Relaxed point defects in Ag3SbSe2S2 (C2)

Each is one defect in a periodic cell, named by the atoms that it adds and removes. Nearby atoms may have rearranged, and its site needn't be the most stable one. Unless it was free, the lattice is the bulk crystal's, which may come from another functional.

One Sb vacancy (Ag24S16Sb7Se16, net moment 0.7 μB), relaxed in r2SCAN+rVV10:
63
Lattice="-5.4537 0 11.0233 2.7268 -11.3807 -5.5116 18.0956 -22.7613 -11.5171" pbc="T T T"
Se 19.313 -31.081 -14.35
S 17.905 -29.819 -13.19
Ag 16.036 -26.006 -12.961
Se 15.817 -26.891 -10.56
Ag 13.718 -23.081 -9.948
S 12.224 -21.166 -9.407
Sb 16.722 -31.012 -8.79
Sb 16.698 -25.325 -8.772
Sb 10.417 -22.479 -8.531
S 14.939 -23.927 -7.965
S 14.928 -29.797 -7.771
S 8.546 -15.533 -7.653
Ag 13.278 -25.764 -7.504
Ag 13.308 -20.082 -7.45
Ag 6.952 -17.43 -7.123
Se 11.245 -24.052 -6.733
Se 11.313 -18.308 -6.68
Ag 9.019 -19.277 -5.792
Ag 9.094 -13.699 -5.826
Se 13.132 -26.859 -5.143
Se 13.105 -21.172 -5.075
Se 6.843 -12.679 -4.813
Se 6.799 -18.362 -4.739
Ag 11.133 -23.023 -4.386
Ag 11.11 -17.349 -4.248
Ag 4.808 -14.466 -4.174
Ag 4.536 -8.898 -4.155
S 9.424 -21.251 -4.014
Ag 11.336 -28.53 -3.926
S 9.48 -15.483 -3.935
S 3.192 -12.626 -3.525
Sb 14.031 -25.362 -3.319
Sb 7.641 -22.488 -3.033
Sb 7.741 -16.843 -2.86
S 12.186 -24.12 -2.436
Ag 10.052 -19.616 -2.337
S 5.831 -15.5 -2.159
S 5.894 -9.753 -2.203
Ag 4.309 -17.367 -1.537
Ag 4.349 -11.58 -1.525
Se 8.615 -24.01 -1.252
Se 2.196 -9.792 -1.168
Se 2.266 -4.132 -1.005
Se 8.411 -18.432 -0.756
Ag 6.051 -19.466 -0.28
Ag 6.238 -13.686 -0.318
Ag 0.019 -10.736 -0.02
Ag 0.067 -4.999 0.141
Se 4.015 -12.697 0.727
Se 3.894 -18.367 0.783
Ag 1.999 -8.764 1.162
Ag 1.988 -14.548 1.363
S 6.688 -15.539 1.579
S 0.423 -12.622 1.84
S 0.45 -6.931 1.935
Sb 4.911 -16.826 2.518
S 3.084 -9.788 3.232
Ag 1.594 -11.716 3.855
Se -0.289 -9.696 4.509
Se -0.504 -4.148 4.513
Ag -2.033 -11.357 5.38
Ag -2.703 -5.163 5.559
S -2.495 -7.087 7.519

One S vacancy (Ag18S11Sb6Se12), loosely relaxed in r2SCAN+rVV10:
47
Lattice="3.5941 -8.5355 5.2647 3.5941 8.5355 5.2647 -5.4537 0 11.0233" pbc="T T T"
S 0.426 -1.339 1.939
Ag 1.367 -0.209 4.002
Se -0.628 1.529 4.5
Se 1.535 -1.514 6.273
Se 1.358 4.272 6.286
Ag -0.727 2.523 6.844
Ag -0.642 -3.153 6.961
S 4.008 1.539 7.202
S -2.336 -1.326 7.314
Sb 2.577 -5.138 8.005
Sb 2.231 0.194 8.046
Sb 2.225 5.89 8.079
S 0.377 1.474 8.837
S 0.479 -4.252 8.882
Ag 5.083 2.527 9.222
Ag -1.189 -0.427 9.346
Ag 5.354 -2.628 9.675
Se 2.987 -1.339 9.91
Se -3.196 1.53 9.94
Se 3.053 4.309 9.874
Ag 0.666 -2.417 10.689
Ag 0.721 3.369 10.733
Ag 0.724 -7.963 10.755
Se 5.151 1.682 11.626
Se -1.485 -1.296 11.744
Se -1.562 4.392 11.772
Ag 3.15 -0.074 12.205
Ag -3.217 2.266 12.347
Ag -3.457 -3.222 12.398
S 1.281 -4.112 12.645
S 1.294 1.604 12.58
Sb -0.541 -5.38 13.495
Sb -0.488 0.286 13.457
Sb -0.518 5.928 13.514
S 3.999 -1.345 14.173
S -2.316 -4.121 14.473
S -2.3 1.521 14.48
Ag 2.477 2.447 14.603
Ag 2.448 -3.257 14.673
Se 0.529 -1.242 15.206
Se 0.428 4.374 15.29
Ag -1.826 -2.049 15.944
Ag -1.812 3.417 16.292
Ag -1.786 -7.946 16.351
Se 2.081 1.608 17.001
Ag 0.054 -0.323 17.526
S 1.348 -1.13 19.53

One Sb vacancy (Ag18S12Sb5Se12, charge -3), loosely relaxed in r2SCAN+rVV10:
47
Lattice="3.5941 -8.5355 5.2647 3.5941 8.5355 5.2647 -5.4537 0 11.0233" pbc="T T T"
S 0.358 -1.297 1.885
Ag 1.425 -0.221 3.967
Se -0.178 1.802 4.664
Ag 3.333 -2.587 5.078
Ag 3.488 3.128 5.529
Se 0.954 3.824 5.534
Se 0.859 -2.043 5.777
S 3.907 -4.615 6.621
Se 2.227 -6.16 6.776
Ag -0.718 2.308 7.218
S -2.528 -1.221 7.467
S 4.064 1.603 7.519
Sb 2.068 5.871 7.769
Sb 2.083 0.195 7.881
Ag -0.764 -2.714 8.115
Ag 4.083 -3.156 8.625
S 0.808 -4.25 8.997
S 0.724 1.745 9.177
Ag -1.162 0.082 9.276
Ag 4.988 2.384 9.652
Se 2.882 -1.201 9.891
Se 3.281 4.705 9.91
Se -3.483 1.337 10.077
Ag 6.826 0.312 10.51
Ag 1.209 -7.887 10.745
Ag 0.619 -2.57 10.749
Ag 1.432 3.421 11.397
Se -1.075 4.444 11.484
Ag 4.127 0.213 11.624
Se -1.387 -1.257 11.663
Ag -3.431 -3.032 12.271
Ag -2.935 2.744 12.323
S 1.507 1.162 12.747
S 1.32 -4.198 12.92
Sb -0.531 -5.563 13.526
Sb -0.482 0.12 13.573
Sb -0.689 5.843 13.56
S 4.234 -0.878 13.969
S -2.466 -4.362 14.131
Ag 2.453 2.906 14.182
S -2.26 1.466 14.362
Ag 2.381 -2.46 14.532
Se 0.131 4.195 15.302
Se 0.117 -1.35 15.546
Se 2.409 1.651 16.738
Ag 0.507 0.116 17.793
S 0.903 -1.653 19.594

One Sb vacancy (Ag18S12Sb5Se12, charge -5), loosely relaxed in r2SCAN+rVV10:
47
Lattice="3.5941 -8.5355 5.2647 3.5941 8.5355 5.2647 -5.4537 0 11.0233" pbc="T T T"
S 0.296 -1.087 1.997
Ag 0.776 -0.009 4.242
Ag 3.168 3.601 4.7
Ag -2.001 0.195 5.702
Se 1.599 -1.508 6.182
Se 1.182 4.429 6.24
Se 1.958 -6.069 6.345
S 3.672 -4.556 6.496
Ag -0.563 2.375 6.906
S 3.912 1.531 7.115
Ag 0.04 -3.664 7.319
S -1.621 -1.735 7.374
Sb 2.225 0.115 8.02
Sb 2.247 5.874 8.045
Ag 4.356 -3.645 8.722
S 0.547 1.548 8.939
Ag 5.092 2.37 9.097
Ag -1.372 -0.161 9.289
S 0.775 -4.574 9.528
Se 2.511 -6.073 9.677
Se 3.354 4.422 9.823
Se 2.837 -1.513 9.859
Se -3.569 1.261 10.136
Ag 6.372 0.14 10.38
Ag 0.776 -2.606 11.246
Ag 1.323 3.409 11.154
Se -1.058 4.424 11.719
Se -1.173 -0.981 11.821
Ag 3.662 -0.123 11.865
Ag -3.308 -2.553 12.217
Ag -3.112 2.805 12.331
S 1.973 1.497 12.624
S 1.395 -4.318 13.113
Sb -0.489 6.351 13.421
Sb -0.507 -5.688 13.513
Sb -0.458 0.866 13.555
S -2.372 -4.271 13.918
S 4.169 -1.134 14.119
S -2.937 1.543 14.488
Ag 2.072 2.862 14.741
Ag 2.303 -2.644 14.832
Se 0.247 -1.006 15.283
Se 0.128 4.586 15.28
Ag -1.767 -2.56 15.827
Se 2.49 1.254 16.909
Ag 0.311 -0.244 17.849
S 0.665 -1.798 19.757

Sb in place of one Ag atom (Ag17S12Sb7Se12), loosely relaxed in r2SCAN+rVV10:
48
Lattice="3.5941 -8.5355 5.2647 3.5941 8.5355 5.2647 -5.4537 0 11.0233" pbc="T T T"
S 0.496 -1.53 2.097
Ag 1.634 -0.339 3.999
Se -0.388 1.539 4.519
Ag 3.508 -2.446 5.242
Sb 3.725 -7.928 5.81
Se 1.327 4.427 6.111
Se 1.282 -1.45 6.252
Ag -0.785 -3.359 6.793
Ag -0.622 2.601 6.873
S 4.136 -4.079 7.216
S 3.855 1.649 7.164
S -2.254 -1.438 7.345
Sb 2.145 0.208 7.969
Sb 2.153 5.755 8.079
Sb 2.277 -5.289 8.167
S 0.365 -4.075 8.9
S 0.322 1.439 8.852
Ag 5.205 -2.726 9.104
Ag 5.354 2.248 9.147
Ag -1.291 -0.463 9.407
Se 3.305 4.239 9.742
Se 2.971 -1.308 9.816
Se -3.07 1.651 9.968
Ag 1.191 3.058 10.671
Ag 0.685 -2.226 10.767
Ag 1.083 -8.094 10.872
Se -0.974 4.166 11.49
Se 4.819 1.665 11.649
Se -1.547 -1.329 11.828
Ag 2.884 -0.46 12.22
Ag -3.407 -3.392 12.268
Ag -3.074 2.843 12.405
S 1.311 -4.074 12.55
S 1.3 1.39 12.723
Sb -0.789 6.061 13.231
Sb -0.424 -5.465 13.395
Sb -0.536 0.168 13.621
S 4.099 -1.307 14.194
S -2.292 -4.294 14.329
S -2.318 1.538 14.417
Ag 2.262 -3.012 14.599
Ag 2.225 2.708 14.615
Se 0.257 4.523 15.076
Se 0.312 -1.341 15.504
Ag -1.852 3.449 16.178
Se 2.347 1.475 16.888
Ag 0.229 -0.011 17.777
S 1.198 -0.631 20.16

Sb in place of one Ag atom (Ag17S12Sb7Se12, charge +1, atomic moments summing to 0.6 μB), loosely relaxed in r2SCAN+rVV10:
48
Lattice="3.5941 -8.5355 5.2647 3.5941 8.5355 5.2647 -5.4537 0 11.0233" pbc="T T T"
S 0.432 -1.39 2.072
Ag 1.627 -0.232 3.981
Se -0.459 1.544 4.554
Sb 3.704 -7.971 5.538
Se 1.336 4.365 6.205
Se 1.348 -1.34 6.261
Ag -0.685 -3.159 6.889
Ag -0.691 2.563 6.905
S 4.057 -4.093 7.193
S 4.019 1.596 7.162
S -2.303 -1.311 7.36
Sb 2.22 0.277 8.011
Sb 2.148 5.824 8.1
Sb 2.237 -5.314 8.159
S 0.385 1.514 8.888
S 0.368 -4.074 8.952
Ag 5.182 -3.007 9.161
Ag 5.203 2.548 9.162
Ag -1.187 -0.407 9.386
Se 3.101 -1.275 9.809
Se -3.013 1.725 9.89
Se 3.102 4.274 9.852
Ag 0.885 -7.938 10.803
Ag 0.794 -2.159 10.759
Ag 0.839 3.313 10.766
Se 4.928 1.631 11.593
Se -1.402 4.319 11.662
Se -1.476 -1.26 11.791
Ag 2.91 -0.343 12.186
Ag -3.464 2.561 12.345
Ag -3.442 -3.214 12.355
S 1.343 -4.017 12.553
S 1.311 1.531 12.665
Sb -0.458 -5.327 13.407
Sb -0.493 5.884 13.459
Sb -0.502 0.268 13.564
S 4.053 -1.267 14.196
S -2.268 -4.12 14.397
S -2.295 1.615 14.382
Ag 2.376 -3.082 14.623
Ag 2.422 2.514 14.665
Se 0.426 4.371 15.273
Se 0.4 -1.269 15.377
Ag -1.839 -2.272 16.309
Ag -1.836 3.432 16.265
Se 2.21 1.537 17.016
Ag 0.178 -0.269 17.747
S 1.427 -1.208 19.729

One Ag vacancy (Ag17S12Sb6Se12, charge +1), loosely relaxed in r2SCAN+rVV10:
47
Lattice="3.5941 -8.5355 5.2647 3.5941 8.5355 5.2647 -5.4537 0 11.0233" pbc="T T T"
S 0.418 -1.27 1.824
Ag 1.541 -0.346 3.837
Se -0.434 1.513 4.53
Se 1.353 -1.324 6.23
Se 1.411 4.272 6.242
Ag -0.661 2.48 6.883
Ag -0.657 -3.009 7.052
S 4.064 -4.052 7.213
S 3.99 1.537 7.21
S -2.368 -1.261 7.417
Sb 2.302 -5.482 7.969
Sb 2.311 5.904 7.993
Sb 2.201 0.204 8.053
S 0.428 -4.268 8.865
S 0.387 1.52 8.911
Ag 4.967 2.696 9.196
Ag 4.989 -2.96 9.277
Ag -1.589 0.026 9.407
Se 3.109 4.465 9.935
Se 3.053 -1.221 10.012
Se -3.644 1.443 10.203
Ag 0.879 -7.98 10.736
Ag 0.907 -2.521 10.728
Ag 0.871 3.345 10.706
Se 5.388 1.415 11.376
Se -1.262 -1.336 11.608
Se -1.331 4.43 11.65
Ag -3.341 -2.988 12.286
Ag 3.287 0.113 12.302
Ag -3.264 2.724 12.397
S 1.288 1.565 12.596
S 1.295 -4.237 12.673
Sb -0.463 0.202 13.496
Sb -0.559 5.922 13.543
Sb -0.547 -5.499 13.555
S 4.108 -1.328 14.144
S -2.333 -4.105 14.313
S -2.285 1.501 14.334
Ag 2.332 -3.021 14.547
Ag 2.378 2.42 14.633
Se 0.401 4.32 15.286
Se 0.378 -1.287 15.356
Ag -1.875 -2.386 16.248
Ag -1.82 3.351 16.24
Se 2.197 1.484 17.004
Ag 0.188 -0.297 17.762
S 1.31 -1.293 19.735

One Ag vacancy (Ag17S12Sb6Se12, atomic moments summing to 0.8 μB), loosely relaxed in r2SCAN+rVV10:
47
Lattice="3.5941 -8.5355 5.2647 3.5941 8.5355 5.2647 -5.4537 0 11.0233" pbc="T T T"
S 0.424 -1.266 1.898
Ag 1.594 -0.23 3.869
Se -0.476 1.539 4.529
Se 1.377 -1.333 6.182
Se 1.35 4.364 6.184
Ag -0.65 -3.087 6.918
Ag -0.644 2.525 6.899
S 4.174 -4.279 7.09
S 3.993 1.563 7.118
S -2.344 -1.305 7.432
Sb 2.305 -5.416 7.98
Sb 2.215 0.228 7.993
Sb 2.245 5.91 7.989
S 0.484 -4.126 8.883
S 0.403 1.495 8.904
Ag 5.095 -3.151 9.08
Ag 5.069 2.606 9.126
Ag -1.669 0.043 9.405
Se 3.2 -1.265 9.797
Se 3.043 4.359 9.84
Se -3.246 1.916 10.399
Ag 0.885 -8.022 10.733
Ag 1.046 -2.395 10.8
Ag 0.765 3.378 10.792
Se 4.978 1.536 11.482
Se -1.189 -1.278 11.617
Se -1.524 4.242 11.804
Ag 2.929 -0.26 12.153
Ag -3.252 -2.911 12.332
S 1.354 -4.136 12.728
S 1.341 1.58 12.703
Sb -0.491 0.282 13.536
Sb -0.561 5.881 13.505
Sb -0.469 -5.44 13.554
S 4.026 -1.334 14.124
S -2.36 1.585 14.112
S -2.315 -4.124 14.321
Ag 2.413 2.615 14.715
Ag 2.476 -3.181 14.809
Se 0.39 -1.317 15.305
Se 0.32 4.352 15.344
Ag -1.968 3.249 16.098
Ag -1.837 -7.979 16.218
Ag -1.802 -2.443 16.348
Se 2.259 1.495 17.053
Ag 0.161 -0.304 17.658
S 1.306 -1.274 19.677

S in place of one Se atom (Ag18S13Sb6Se11, charge +2), loosely relaxed in r2SCAN+rVV10:
48
Lattice="3.5941 -8.5355 5.2647 3.5941 8.5355 5.2647 -5.4537 0 11.0233" pbc="T T T"
S 0.435 -1.175 1.964
Ag 1.524 -0.184 4.001
S -0.294 1.988 4.06
Ag 3.531 -8.052 5.178
Ag 3.439 3.525 5.327
Se 1.513 -1.515 6.238
Ag -0.739 2.511 6.432
Se 1.246 4.549 6.409
Ag -0.58 -3.33 6.945
S 4.007 1.612 6.975
S -2.189 -1.473 7.481
Sb 1.653 -5.449 7.671
Sb 2.218 0.332 7.832
S 4.059 -4.883 8.2
Sb 2.323 6.002 8.168
S 0.342 1.597 8.556
Ag 5.159 2.532 9.017
S 0.498 -3.944 9.114
Ag 5.333 -2.901 9.426
Ag -1.154 -0.205 9.38
Se 3.122 4.263 9.848
Se 3.302 -0.989 9.89
Se -3.261 1.484 10.012
Ag 0.752 3.259 10.607
Se 4.547 0.893 10.919
Ag 1.087 -2.196 10.959
Ag 0.458 -8.281 11.241
Se -1.279 -1.28 11.694
Se -1.452 4.291 11.726
Ag -3.479 2.442 12.328
Ag -3.282 -2.934 12.538
Ag 2.761 -0.463 12.605
S 1.316 1.585 12.579
S 1.391 -4.2 12.68
Sb -0.507 -5.392 13.529
Sb -0.488 0.306 13.505
Sb -0.522 5.849 13.504
S 4.164 -1.252 14.429
S -2.252 1.583 14.407
Ag 2.262 2.903 14.44
S -2.288 -4.126 14.518
Ag 2.519 -3.213 14.67
Se 0.534 -1.27 15.196
Se 0.257 4.445 15.445
Ag -1.784 -2.088 16.012
Se 2.1 1.805 16.886
Ag 0.208 -0.197 17.49
S 1.326 -1.22 19.457

S in place of one Se atom (Ag18S13Sb6Se11, charge -2), loosely relaxed in r2SCAN+rVV10:
48
Lattice="3.5941 -8.5355 5.2647 3.5941 8.5355 5.2647 -5.4537 0 11.0233" pbc="T T T"
S 0.507 -1.296 1.975
Ag 1.371 0.062 3.878
S -0.762 1.563 4.528
Ag 3.677 3.584 5.53
Se 1.38 -1.258 6.177
Se 1.32 4.46 6.333
Ag -0.604 2.459 6.804
Ag -0.592 -3.051 6.981
S 3.894 -4.16 7.145
S 4.081 1.595 7.219
S -2.334 -1.27 7.355
Sb 2.16 -5.541 7.995
Sb 2.274 0.25 8.003
Sb 2.211 6.018 8.118
S 0.394 -4.242 8.924
S 0.426 1.496 8.855
Ag 5.255 -3.402 9.113
Ag 5.191 2.562 9.247
Ag -1.19 -0.4 9.424
Se 3.311 -1.344 9.704
Se 3.128 4.419 9.874
Se -3.184 1.479 10.105
Ag 1.15 -2.439 10.637
Ag 0.69 -7.955 10.763
Ag 0.942 3.297 10.819
Se 4.945 1.356 11.482
Se -1.05 -1.577 11.662
Se -1.371 4.338 11.657
Ag 2.776 -0.425 12.062
Ag -3.235 -3.033 12.356
Ag -3.449 2.499 12.447
S 1.306 1.49 12.616
S 1.378 -4.232 12.698
Sb -0.867 0.508 13.332
Sb -0.487 5.872 13.47
Sb -0.481 -5.438 13.586
S 3.929 -1.208 14.155
S -2.289 -4.114 14.454
Ag 2.185 -2.929 14.683
S -2.613 2.003 14.719
Ag 2.334 2.394 14.663
Se 0.268 -1.038 15.162
Se 0.393 4.346 15.272
Ag -1.825 -2.179 16.212
Ag -1.828 -8.111 16.264
Se 2.109 1.555 17.088
Ag 0.145 -0.375 17.62
S 1.283 -1.397 19.615

S in place of one Se atom (Ag18S13Sb6Se11, charge +1, atomic moments summing to 0.7 μB), loosely relaxed in r2SCAN+rVV10:
48
Lattice="3.5941 -8.5355 5.2647 3.5941 8.5355 5.2647 -5.4537 0 11.0233" pbc="T T T"
S 0.485 -0.981 1.719
Ag 1.398 -0.216 3.909
S -0.409 1.942 4.036
Ag 3.313 3.451 5.294
Se 1.414 -1.519 6.133
Ag -0.645 2.551 6.381
Se 1.226 4.605 6.405
S 3.988 1.613 6.948
Ag -0.589 -3.31 7.043
S -2.224 -1.487 7.575
Sb 1.462 -5.428 7.709
Sb 2.203 0.292 7.772
S 3.936 -4.967 8.121
Sb 2.587 5.969 8.133
S 0.347 1.599 8.518
Ag 5.084 2.447 9.085
S 0.534 -3.873 9.248
S 0.728 7.157 9.232
Ag 5.236 -3.051 9.299
Ag -1.131 -0.169 9.418
Se 3.305 -1.116 9.764
Se -3.267 1.509 9.947
Se 3.134 4.095 10.048
Ag 0.716 3.268 10.553
Se 4.49 0.624 10.87
Ag 0.655 -8.282 11.163
Ag 1.333 -2.022 11.219
Se -1.152 -1.296 11.71
Se -1.469 4.233 11.72
Ag -3.581 2.395 12.283
Ag -3.246 -2.755 12.604
S 1.25 1.609 12.604
S 1.478 -4.169 12.709
Ag 3.008 0.051 13.133
Sb -0.46 -5.359 13.47
Sb -0.538 5.78 13.514
Sb -0.507 0.277 13.574
S -2.355 -4.228 14.432
S -2.316 1.561 14.373
Ag 2.199 3.072 14.375
Ag 2.531 -3.128 14.71
Se 0.449 -1.327 15.287
Se 0.172 4.445 15.522
Ag -1.911 -2.208 15.92
Ag -1.976 -7.986 15.993
Se 2.264 1.793 16.808
Ag 0.36 -0.043 17.527
S 1.277 -1.334 19.435

One interstitial Sb atom (Ag18S12Sb7Se12, charge +1), loosely relaxed in r2SCAN+rVV10:
49
Lattice="3.5941 -8.5355 5.2647 3.5941 8.5355 5.2647 -5.4537 0 11.0233" pbc="T T T"
S 0.51 -1.212 1.771
Ag 1.507 -0.372 3.883
Se -0.156 1.858 4.376
Ag 3.172 -2.396 5.133
Ag 3.374 -7.991 5.225
Ag 2.758 2.65 5.616
Se 1.236 4.685 6.068
Se 1.123 -1.237 6.247
Ag -0.786 -3.201 6.79
Ag -0.492 2.587 6.853
S 3.942 -3.963 7.024
S -2.063 -1.036 7.199
S 4.039 1.217 7.251
Sb 2.163 -5.302 7.934
Sb 2.328 6.024 7.922
Sb 2.117 0.123 8.16
S 0.3 -4.091 8.876
Ag 5.256 -2.9 8.88
S 0.525 1.701 8.951
Ag 5.156 2.451 9.088
Ag -1.557 0.32 9.195
Se 3.234 4.419 9.658
Se 3.086 -1.436 9.885
Se -3.393 1.776 10.359
Ag 1.336 -7.742 10.619
Ag 1.023 3.425 10.802
Ag 0.952 -2.61 10.922
Se -1.206 -1.199 11.409
Se 4.781 1.625 11.5
Se -0.922 4.596 12.077
Ag -3.028 -2.871 12.205
Ag 2.881 -0.343 12.176
Ag -3.071 3.161 12.65
S 1.276 1.486 12.734
S 1.495 -4.144 12.88
Sb -0.539 0.136 13.455
Sb -0.411 -5.344 13.669
S 4.189 -1.148 14.14
S -2.394 -4.18 14.262
S -2.341 1.431 14.26
Sb 0.137 5.57 14.472
Ag 1.937 2.963 14.636
Ag 2.592 -3.009 14.789
Se 0.076 -1.599 15.195
Se -0.294 3.665 15.992
Se 2.6 1.697 16.963
Sb 2.739 -1.088 17.18
Ag -0.27 -0.918 17.721
S 1.671 -1.278 19.571

One interstitial Sb atom (Ag18S12Sb7Se12, charge +2, atomic moments summing to 0.8 μB), loosely relaxed in r2SCAN+rVV10:
49
Lattice="3.5941 -8.5355 5.2647 3.5941 8.5355 5.2647 -5.4537 0 11.0233" pbc="T T T"
S 0.4 -1.229 1.877
Ag 1.592 -0.282 3.876
Se -0.369 1.61 4.52
Ag 3.523 -8.068 5.203
Ag 3.201 -2.312 5.316
Ag 3.627 3.091 5.511
Se 1.397 4.361 6.102
Se 1.013 -1.223 6.238
Ag -0.579 -3.462 6.766
Ag -0.524 2.673 6.978
S 3.995 -4.018 7.095
S 4.09 1.153 7.121
Sb 2.358 5.794 7.941
Sb 2.27 -5.43 7.963
Sb 2.15 0.123 8.063
Ag -1.458 -0.046 8.774
S 0.446 -4.2 8.898
S 0.435 1.53 8.946
Ag 4.968 -2.9 9.079
Ag 5.135 2.234 9.058
Se 3.244 4.195 9.674
Se 2.995 -1.31 9.967
Se -3.211 1.478 10.178
Ag 0.672 -2.262 10.701
Ag 0.915 -7.146 10.771
Ag 0.994 3.293 10.776
Se -1.293 4.553 11.011
Se -1.423 -0.969 11.531
Se 4.907 1.493 11.504
Ag 2.836 -0.138 12.278
S 1.098 -4.282 12.391
Ag -3.232 2.888 12.353
S 1.281 1.74 12.863
S 1.172 6.493 12.985
Ag -2.927 -2.514 13.059
Sb -0.593 0.409 13.476
Sb -0.504 -5.464 13.713
Ag 2.123 -2.592 13.798
Sb -0.715 5.097 14.029
S 4.237 -1.233 14.144
S -2.368 1.707 14.378
S -2.375 -4.32 14.601
Ag 2.165 2.817 14.961
Se -0.019 -1.425 15.14
Se 0.407 4.437 16.196
Sb 3.029 -1.49 16.495
Se 2.279 1.415 17.224
Ag 0.275 -0.742 17.643
S 1.492 -1.457 19.683

Sb in place of one S atom (Ag18S11Sb7Se12, charge +1), loosely relaxed in r2SCAN+rVV10:
48
Lattice="3.5941 -8.5355 5.2647 3.5941 8.5355 5.2647 -5.4537 0 11.0233" pbc="T T T"
S 0.35 -1.218 1.824
Ag 1.407 -0.106 3.758
Se -0.564 1.586 4.472
Ag 3.348 -8.063 5.163
Se 1.395 -1.33 6.123
Se 1.332 4.326 6.237
Sb 4.363 -4.137 6.548
Ag -0.664 -3.005 6.918
Ag -0.72 2.511 6.868
S 4.063 1.516 7.222
S -2.234 -1.107 7.447
Sb 2.127 -5.475 7.864
Sb 2.249 0.179 7.976
Sb 2.205 5.956 8.01
S 0.344 -4.233 8.843
S 0.48 1.551 8.865
Ag 5.26 -3.168 9.159
Ag 5.118 2.609 9.208
Ag -1.093 -0.262 9.478
Se 3.085 -1.561 9.664
Se 3.188 4.477 9.824
Ag 0.81 -7.976 10.723
Ag 0.809 -2.477 10.73
Ag 1.015 3.354 10.742
Se -3.739 2.295 10.971
Se 4.72 1.464 11.456
Se -1.397 -1.343 11.717
Se -1.185 4.334 11.8
Ag 2.879 -0.562 12.017
Ag -3.54 -3.008 12.203
S 1.445 1.477 12.622
S 1.228 -4.205 12.7
Sb -0.302 0.132 13.475
Sb -0.377 6.012 13.512
Sb -0.619 -5.407 13.646
Ag -2.993 2.905 13.726
S 3.978 -1.323 14.141
S -2.47 -4.023 14.216
Ag 2.514 -3.34 14.637
Ag 2.403 2.405 14.742
S -1.905 1.177 14.919
Se 0.617 -1.395 15.268
Se 0.469 4.382 15.258
Ag -1.886 -2.058 15.881
Ag -1.795 3.453 16.362
Se 2.163 1.478 17.119
Ag 0.122 -0.361 17.556
S 1.339 -1.266 19.595

Sb in place of one S atom (Ag18S11Sb7Se12, atomic moments summing to 0.7 μB), relaxed in r2SCAN+rVV10:
48
Lattice="3.5941 -8.5355 5.2647 3.5941 8.5355 5.2647 -5.4537 0 11.0233" pbc="T T T"
S 0.357 -1.277 1.837
Ag 1.422 -0.153 3.751
Se -0.61 1.535 4.468
Ag 3.31 -8.007 5.289
Se 1.41 -1.34 6.127
Se 1.384 4.363 6.231
Sb 4.361 -4.062 6.698
Ag -0.668 2.566 6.839
Ag -0.669 -2.986 6.908
S 4.096 1.516 7.209
S -2.242 -1.068 7.384
Sb 2.136 -5.437 7.903
Sb 2.27 0.199 7.95
Sb 2.208 5.938 8.056
S 0.339 -4.192 8.849
S 0.489 1.554 8.826
Ag 5.345 -3.099 9.181
Ag 5.176 2.564 9.208
Ag -1.009 -0.325 9.407
Se 3.103 -1.502 9.659
Se 3.165 4.416 9.843
Ag 0.685 -7.944 10.647
Ag 0.823 -2.413 10.733
Ag 0.913 3.408 10.735
Se -3.793 2.275 11.373
Se 4.653 1.531 11.5
Se -1.455 -1.336 11.66
Se -1.256 4.415 11.842
Ag 2.866 -0.569 12.04
Ag -3.49 -3.098 12.307
S 1.321 1.425 12.486
S 1.248 -4.183 12.596
Sb -0.36 0.073 13.464
Sb -0.372 6.086 13.538
Sb -0.422 -5.633 13.621
Ag -3.029 2.905 13.87
S -2.318 -4.195 14.188
S 3.948 -1.368 14.151
Ag 2.344 2.433 14.49
Ag 2.446 -3.41 14.626
S -1.883 1.141 14.963
Se 0.554 -1.472 15.236
Se 0.49 4.424 15.255
Ag -1.942 -2.197 15.808
Ag -1.737 3.491 16.385
Se 2.091 1.632 16.891
Ag 0.259 -0.315 17.534
S 1.385 -1.143 19.638

One interstitial S atom (Ag18S13Sb6Se12), loosely relaxed in r2SCAN+rVV10:
49
Lattice="3.5941 -8.5355 5.2647 3.5941 8.5355 5.2647 -5.4537 0 11.0233" pbc="T T T"
S 0.538 -1.435 2.283
Ag 1.697 -0.152 4.105
Se -0.467 1.575 4.587
S 2.796 -6.809 5.243
Ag 3.611 7.931 5.337
Se 1.398 -1.34 6.33
Se 1.369 4.391 6.32
Ag -0.64 2.555 6.941
Ag -0.641 -3.096 7.003
S 3.895 1.6 6.983
S 4.014 -4.043 7.287
S -2.333 -1.301 7.308
Sb 2.256 0.266 8.089
Sb 2.186 -5.169 8.316
Sb 2.277 5.775 8.251
Ag 5.268 2.933 8.472
S 0.403 1.483 8.92
S 0.339 -3.94 9.146
Ag 5.211 -3.071 9.283
Ag -1.253 -0.375 9.325
Se 3.207 -1.23 9.901
Se -3.059 1.635 9.969
Se 3.185 4.179 10.023
Ag 0.851 -7.887 10.811
Ag 0.825 3.3 10.751
Ag 0.895 -2.079 10.928
Se -1.475 4.161 11.638
Se -1.458 -1.207 11.738
Se 4.606 1.979 11.737
Ag -3.491 -3.201 12.268
Ag 3.005 -0.334 12.287
Ag -3.777 2.41 12.334
S 1.437 -4.027 12.637
S 1.351 1.545 12.685
Sb -0.489 5.788 13.321
Sb -0.359 -5.292 13.543
Sb -0.525 0.325 13.513
S -2.065 -3.803 14.283
S 4.13 -1.295 14.263
S -2.34 1.681 14.302
Ag 2.493 -3.111 14.722
Ag 2.464 2.535 14.678
Se 0.424 4.369 15.224
Se 0.453 -1.22 15.276
Ag -1.895 3.527 16.161
Ag -1.761 -2.22 16.365
Se 2.24 1.659 17.079
Ag 0.141 -0.131 17.569
S 1.326 -1.377 19.363
